Relaxed crystal structures

SrSc2Se4 (P2/m), relaxed in r2SCAN+rVV10:
{"group": "P2/m", "cell": {"a": 6.656, "b": 3.975, "c": 7.442, "beta": 107.19}, "sites": [["Sr", "1a", 0, 0, 0], ["Sc", "1f", 0, 0.5, 0.5], ["Sc", "1g", 0.5, 0, 0.5], ["Se", "2m", 0.2392, 0, 0.7099], ["Se", "2n", 0.268, 0.5, 0.2837]]}

DyScSe3 (Pnma), relaxed in r2SCAN+rVV10:
{"group": "Pnma", "cell": {"a": 7.301, "b": 9.909, "c": 6.605}, "sites": [["Dy", "4c", 0.1087, 0.25, 0.9546], ["Sc", "4b", 0, 0, 0.5], ["Se", "4c", 0.4545, 0.25, 0.1491], ["Se", "8d", 0.319, 0.071, 0.6701]]}

ScIrSe3 (Pna21), relaxed in r2SCAN+rVV10:
{"group": "Pna2_1", "cell": {"a": 6.714, "b": 6.406, "c": 9.23}, "sites": [["Ir", "4a", -0.0091, -0.0017, 0.106], ["Sc", "4a", 0.3726, -0.0522, 0.8459], ["Se", "4a", 0.3233, 0.1609, 0.1635], ["Se", "4a", 0.0426, 0.1605, 0.8539], ["Se", "4a", 0.1801, 0.6811, 0.0233]]}

ScIrSe3 (P21/c), no spin, relaxed in r2SCAN+rVV10:
{"group": "P2_1/n", "cell": {"a": 6.633, "b": 6.608, "c": 9.358, "beta": 90.78}, "sites": [["Ir", "4e", 0.2502, 0.0584, 0.0955], ["Sc", "4e", 0.2549, 0.4388, 0.9003], ["Se", "4e", 0.3841, 0.4109, 0.1726], ["Se", "4e", 0.4113, 0.0862, 0.8513], ["Se", "4e", 0.9359, 0.2317, 0.0079]]}

Sc3AsSe3 (I4132), relaxed in r2SCAN+rVV10:
{"group": "I4_132", "cell": {"a": 10.868}, "sites": [["As", "8a", 0.125, 0.125, 0.125], ["Sc", "24g", 0.125, 0.1269, 0.3769], ["Se", "24h", 0.125, 0.3726, 0.8774]]}

Sc10O6Se9 (C2/m), relaxed in r2SCAN+rVV10:
{"group": "C2/m", "cell": {"a": 6.343, "b": 11.006, "c": 12.89, "beta": 99.51}, "sites": [["Sc", "8j", 0.7075, 0.3337, 0.1262], ["Sc", "4i", 0.1346, 0, 0.3999], ["Sc", "8j", 0.1318, 0.3324, 0.3989], ["Se", "2a", 0, 0, 0], ["Se", "4g", 0, 0.3337, 0], ["Se", "4i", 0.4182, 0, 0.2512], ["Se", "8j", 0.416, 0.3336, 0.2515], ["O", "4i", 0.8122, 0, 0.4366], ["O", "8j", 0.8123, 0.3335, 0.4381]]}

Sc6O4Se5 (C2/m), relaxed in r2SCAN+rVV10:
{"group": "C2/m", "cell": {"a": 22.056, "b": 3.641, "c": 6.578, "beta": 99.63}, "sites": [["Sc", "4i", 0.1782, 0, 0.8636], ["Sc", "4i", 0.0944, 0, 0.2505], ["Sc", "4i", 0.5461, 0, 0.8252], ["O", "4i", 0.0885, 0, 0.9284], ["O", "4i", 0.5473, 0, 0.1562], ["Se", "2c", 0, 0, 0.5], ["Se", "4i", 0.6423, 0, 0.583], ["Se", "4i", 0.7001, 0, 0.1628]]}

Sc10O6Se9 (P-1), relaxed in r2SCAN+rVV10:
{"group": "P-1", "cell": {"a": 7.321, "b": 11.059, "c": 12.959, "alpha": 81.85, "beta": 81.13, "gamma": 59.65}, "sites": [["Sc", "2i", 0.1501, 0.7626, 0.1215], ["Sc", "2i", 0.6301, 0.1026, 0.1282], ["Sc", "2i", 0.6714, 0.4202, 0.1321], ["Sc", "2i", 0.6537, 0.7618, 0.1219], ["Sc", "2i", 0.4373, 0.2851, 0.3975], ["Sc", "2i", 0.4369, 0.621, 0.3975], ["Sc", "2i", 0.4291, 0.9594, 0.3997], ["Sc", "2i", 0.9371, 0.2882, 0.3997], ["Sc", "2i", 0.9354, 0.6203, 0.4026], ["Sc", "2i", 0.9389, 0.9533, 0.4018], ["Se", "1a", 0, 0, 0], ["Se", "1d", 0.5, 0, 0], ["Se", "2i", -0.0056, 0.3371, -0.0054], ["Se", "2i", 0.4873, 0.3399, 0.0031], ["Se", "2i", 0.2938, 0.1917, 0.2592], ["Se", "2i", 0.298, 0.527, 0.2519], ["Se", "2i", 0.2961, 0.858, 0.2526], ["Se", "2i", 0.7987, 0.1887, 0.25], ["Se", "2i", 0.8008, 0.5269, 0.2509], ["Se", "2i", 0.7921, 0.8617, 0.2472], ["O", "2i", 0.0862, 0.0636, 0.4364], ["O", "2i", 0.0894, 0.3997, 0.4364], ["O", "2i", 0.0838, 0.7316, 0.4371], ["O", "2i", 0.6078, 0.0535, 0.4385], ["O", "2i", 0.6, 0.3921, 0.4393], ["O", "2i", 0.5996, 0.7321, 0.4385]]}

Sc2OSe2 (C2/m), relaxed in r2SCAN+rVV10:
{"group": "C2/m", "cell": {"a": 12.79, "b": 7.388, "c": 15.858, "beta": 89.82}, "sites": [["Sc", "2a", 0, 0, 0], ["Sc", "2b", 0, 0.5, 0], ["Sc", "4i", 0.8313, 0, 0.1989], ["Sc", "8j", 0.5861, 0.2531, 0.1965], ["Sc", "4i", 0.1682, 0, 0.4225], ["Sc", "4i", 0.6667, 0, 0.4145], ["Sc", "8j", 0.4165, 0.247, 0.4211], ["Se", "4i", 0.1666, 0, 0.1016], ["Se", "4i", 0.669, 0, 0.0991], ["Se", "8j", 0.4144, 0.2457, 0.1009], ["Se", "4i", -0.0008, 0, 0.3003], ["Se", "4i", 0.4998, 0, 0.3028], ["Se", "8j", 0.2517, 0.2484, 0.3016], ["O", "4i", 0.333, 0, 0.4528], ["O", "4i", 0.8359, 0, 0.4488], ["O", "8j", 0.5826, 0.2543, 0.4495]]}
